Relaxed surfaces of HfGeTe3 (Pnma)

Miller indices refer to the conventional cell with roughly a = 10.4 Å, b = 4.0 Å, c = 15.3 Å. A slab's termination, or an adsorbate's site, needn't be the most stable one. Unless it was free, the lattice is the bulk crystal's, which may come from another functional.

A (001) slab (4 Ge, 4 Hf and 12 Te atoms), relaxed in r2SCAN+D4:
20
Lattice="4.0101 0 0 0 10.4932 0 0 0 29.1443" pbc="T T F"
Te 3.008 7.415 7.55
Ge 1.003 5.943 8.745
Te 1.003 0.169 8.916
Hf 3.008 8.88 10.001
Te 3.008 3.473 10.422
Te 1.003 7.155 11.185
Hf 1.003 1.628 11.401
Te 3.008 10.379 12.494
Ge 3.008 4.51 12.999
Te 1.003 2.912 13.985
Te 1.003 8.159 15.159
Ge 3.008 9.757 16.145
Te 3.008 5.133 16.65
Hf 1.003 6.875 17.743
Te 1.003 1.909 17.96
Te 3.008 8.719 18.723
Hf 3.008 3.634 19.144
Te 1.003 5.415 20.229
Ge 1.003 0.697 20.399
Te 3.008 2.169 21.595

A (103) slab (12 Ge, 12 Hf and 36 Te atoms), relaxed in r2SCAN+D4:
60
Lattice="4.0101 0 0 0 35.0058 0 0 0 32.5648" pbc="T T F"
Te 3.008 34.127 7.12
Ge 1.003 32.271 7.413
Te 1.003 1.222 9.929
Hf 3.008 34.144 9.999
Te 1.003 14.627 10.079
Te 1.003 32.063 10.135
Te 3.008 18.288 10.179
Te 1.003 21.81 10.395
Hf 3.008 15.865 11.741
Hf 1.003 19.4 11.94
Ge 1.003 12.604 11.998
Te 3.008 8.162 12.051
Ge 3.008 22.598 12.118
Ge 1.003 6.299 12.411
Hf 1.003 1.245 12.815
Te 3.008 3.324 12.854
Te 3.008 34.185 12.897
Te 1.003 16.961 13.503
Te 3.008 13.616 13.565
Te 3.008 20.426 13.763
Te 1.003 30.897 14.3
Te 3.008 27.389 14.514
Te 1.003 10.327 14.759
Te 1.003 23.904 14.801
Hf 3.008 8.268 14.91
Te 1.003 6.189 15.14
Ge 3.008 2.977 15.621
Te 1.003 1.1 15.691
Ge 3.008 31.967 15.852
Hf 1.003 28.677 16.136
Hf 3.008 25.201 16.429
Ge 1.003 21.911 16.713
Ge 1.003 15.895 16.944
Te 3.008 17.772 16.874
Te 3.008 12.683 17.425
Hf 1.003 10.605 17.654
Te 3.008 8.546 17.806
Te 3.008 29.974 17.764
Te 1.003 26.489 18.05
Te 3.008 22.981 18.265
Te 1.003 33.452 18.802
Te 1.003 5.256 19
Te 3.008 1.911 19.062
Te 1.003 15.549 19.711
Hf 3.008 17.627 19.75
Te 1.003 19.694 19.668
Ge 3.008 12.573 20.154
Ge 1.003 31.281 20.446
Te 1.003 10.71 20.514
Ge 3.008 6.268 20.567
Hf 3.008 34.478 20.625
Hf 1.003 3.007 20.824
Te 3.008 32.068 22.17
Te 1.003 0.584 22.386
Te 3.008 21.815 22.429
Te 3.008 4.245 22.486
Te 3.008 17.65 22.636
Hf 1.003 19.734 22.566
Ge 3.008 21.607 25.152
Te 1.003 19.751 25.445

A (102) slab (8 Ge, 8 Hf and 24 Te atoms), relaxed in r2SCAN+D4 with the first 21 atoms held:
40
Lattice="4.0101 0 0 0 25.9784 0 0 0 31.0268" pbc="T T F"
Te 1.003 14.656 12.714
Te 3.008 24.826 13.296
Hf 1.003 0.916 13.445
Te 3.008 18.171 13.516
Te 3.008 2.988 13.678
Ge 1.003 6.15 13.685
Te 3.008 8.034 13.781
Te 1.003 21.495 14.126
Ge 1.003 12.293 14.166
Hf 3.008 15.51 14.616
Hf 1.003 18.945 15.44
Te 3.008 12.96 15.93
Ge 3.008 22.162 15.89
Te 1.003 0.443 16.275
Ge 3.008 2.327 16.371
Te 1.003 5.488 16.378
Te 1.003 16.284 16.54
Hf 3.008 7.561 16.611
Te 1.003 9.629 16.76
Te 3.008 19.799 17.342
Te 1.003 23.133 18.899
Te 3.008 25.44 7.548
Ge 1.003 23.564 7.611
Te 1.003 23.023 10.288
Hf 3.008 25.107 10.412
Te 1.003 1.205 10.572
Te 3.008 7.318 19.479
Hf 1.003 9.388 19.641
Te 3.008 0.532 19.684
Te 3.008 11.464 19.814
Te 1.003 3.851 20.104
Ge 1.003 20.735 20.186
Hf 3.008 23.867 20.862
Hf 1.003 1.352 21.581
Ge 3.008 4.611 21.809
Te 3.008 21.246 22.011
Te 1.003 8.949 22.494
Ge 3.008 10.828 22.48
Te 1.003 24.703 22.77
Te 3.008 2.335 23.411

A (101) slab (8 Ge, 8 Hf and 24 Te atoms), relaxed in r2SCAN+D4:
40
Lattice="4.0101 0 0 0 18.5623 0 0 0 33.5706" pbc="T T F"
Ge 1.003 17.976 7.518
Te 3.008 1.181 8.16
Te 1.003 7.527 9.515
Te 1.003 16.439 9.786
Ge 1.003 4.842 10.29
Hf 3.008 18.326 10.674
Te 3.008 10.72 11.282
Te 1.003 1.63 11.567
Hf 3.008 7.859 11.558
Te 3.008 5.022 12.145
Te 1.003 13.699 13.05
Te 3.008 17.102 13.281
Hf 1.003 10.85 13.366
Te 1.003 7.992 13.635
Hf 1.003 0.402 14.181
Ge 3.008 13.714 14.936
Te 3.008 2.252 15.136
Te 3.008 11.006 15.448
Ge 1.003 5.272 16.162
Te 1.003 17.499 16.642
Te 3.008 6.995 16.929
Ge 3.008 0.66 17.408
Te 1.003 13.488 18.122
Te 1.003 3.68 18.434
Ge 1.003 10.78 18.634
Hf 3.008 5.529 19.39
Te 3.008 16.502 19.936
Hf 3.008 13.644 20.205
Te 1.003 7.392 20.29
Te 3.008 10.795 20.521
Te 1.003 0.909 21.426
Te 3.008 4.302 22.003
Hf 1.003 16.635 22.013
Te 1.003 13.774 22.289
Hf 1.003 6.168 22.896
Ge 3.008 1.09 23.28
Te 3.008 8.055 23.785
Te 3.008 16.967 24.056
Te 1.003 4.75 25.41
Ge 3.008 6.518 26.053

A (100) slab (8 Ge, 8 Hf and 24 Te atoms), relaxed in r2SCAN+D4:
40
Lattice="4.0101 0 0 0 15.3118 0 0 0 39.7277" pbc="T T F"
Ge 1.003 2.493 7.63
Te 1.003 15.206 8.502
Te 3.008 3.489 9.221
Hf 3.008 0.827 10.365
Te 3.008 13.574 11.698
Te 1.003 1.799 12.183
Ge 1.003 5.251 12.907
Hf 1.003 14.553 13.537
Te 1.003 7.889 13.822
Te 3.008 4.304 14.515
Te 1.003 11.992 14.812
Te 3.008 0.258 15.36
Hf 3.008 6.949 15.671
Ge 3.008 13.012 16.4
Te 3.008 9.407 17.156
Te 1.003 5.858 17.442
Ge 1.003 2.173 17.937
Hf 1.003 8.304 18.922
Te 1.003 14.925 18.993
Te 3.008 3.206 19.514
Te 1.003 10.862 20.214
Te 3.008 7.269 20.734
Hf 3.008 0.649 20.805
Ge 3.008 9.829 21.791
Te 3.008 13.514 22.286
Te 1.003 1.751 22.572
Ge 1.003 5.356 23.328
Hf 1.003 14.605 24.056
Te 1.003 7.914 24.368
Te 3.008 4.336 24.916
Te 1.003 11.96 25.212
Te 3.008 0.233 25.906
Hf 3.008 6.897 26.191
Ge 3.008 12.907 26.82
Te 3.008 9.455 27.544
Te 1.003 5.918 28.03
Hf 1.003 8.483 29.362
Te 1.003 11.145 30.507
Te 3.008 7.55 31.226
Ge 3.008 10.149 32.098
